Relaxed structures: SrFI on arsenene

In the stack, the two sheets are strained by up to about 3% to share a cell.

The stack (As36F22I22Sr22), relaxed in r2SCAN+rVV10:
102
Lattice="9.4226 0 0 3.9039 20.8576 0 0 0 25.1842" pbc="T T F"
As 3.35 1.156 6.989
As 6.707 2.327 6.991
As 10.067 3.487 6.992
As 4.011 4.635 6.991
As 7.37 5.79 6.991
As 1.304 6.95 6.998
As 4.655 8.111 7.011
As 8.014 9.271 7.019
As 11.374 10.43 7.021
As 5.308 11.585 7.003
As 8.669 12.736 6.976
As 2.604 13.897 6.965
As 5.96 15.068 6.975
As 9.312 16.233 6.995
As 12.675 17.385 7.012
As 6.61 18.539 7.019
As 9.968 19.694 7.011
As 13.322 20.85 7
As 10.011 14.289 8.345
As 7.399 0.401 8.374
As 1.329 1.553 8.365
As 4.685 2.702 8.373
As 8.05 3.863 8.381
As 1.997 5.02 8.378
As 5.357 6.173 8.377
As 8.708 7.329 8.381
As 2.635 8.492 8.393
As 5.991 9.659 8.395
As 9.351 10.824 8.394
As 3.294 11.991 8.383
As 6.659 13.144 8.358
As 3.938 15.433 8.359
As 7.293 16.594 8.383
As 10.655 17.762 8.396
As 4.593 18.928 8.399
As 7.949 20.096 8.388
I 2.215 1.114 12.209
I 5.993 3.016 12.198
I 9.759 4.912 12.191
I 4.113 6.81 12.197
I 7.902 8.707 12.193
I 2.258 10.596 12.19
I 6.032 12.485 12.212
I 9.82 14.394 12.23
I 4.187 16.299 12.213
I 7.966 18.185 12.194
I 11.751 20.071 12.202
Sr 5.022 0.169 13.845
Sr 8.803 2.066 13.845
Sr 3.162 3.963 13.844
Sr 6.943 5.859 13.843
Sr 10.723 7.756 13.843
Sr 5.082 9.651 13.844
Sr 8.864 11.544 13.844
Sr 3.223 13.441 13.847
Sr 7.003 15.341 13.848
Sr 10.785 17.237 13.846
Sr 5.145 19.131 13.845
F 0.311 0.17 15.185
F 6.914 1.118 15.184
F 4.093 2.066 15.186
F 1.271 3.015 15.182
F 7.873 3.962 15.184
F 5.052 4.909 15.184
F 2.23 5.857 15.184
F 8.834 6.806 15.182
F 6.013 7.755 15.183
F 3.191 8.704 15.182
F 9.793 9.651 15.184
F 6.975 10.597 15.185
F 4.152 11.546 15.187
F 10.756 12.492 15.185
F 7.932 13.442 15.185
F 5.113 14.391 15.183
F 11.716 15.338 15.186
F 8.894 16.289 15.185
F 6.076 17.236 15.186
F 12.676 18.185 15.186
F 9.854 19.132 15.183
F 7.035 20.079 15.184
Sr 2.201 1.118 16.524
Sr 5.983 3.014 16.526
Sr 9.763 4.91 16.526
Sr 4.122 6.807 16.525
Sr 7.903 8.703 16.526
Sr 2.262 10.599 16.526
Sr 6.044 12.495 16.525
Sr 9.824 14.391 16.524
Sr 4.183 16.287 16.524
Sr 7.964 18.184 16.526
Sr 11.746 20.079 16.525
I 5.022 0.17 18.17
I 8.802 2.066 18.17
I 3.161 3.963 18.17
I 6.943 5.859 18.17
I 10.724 7.754 18.17
I 5.083 9.65 18.17
I 8.864 11.547 18.171
I 3.222 13.444 18.17
I 7.004 15.34 18.17
I 10.785 17.235 18.17
I 5.145 19.131 18.17
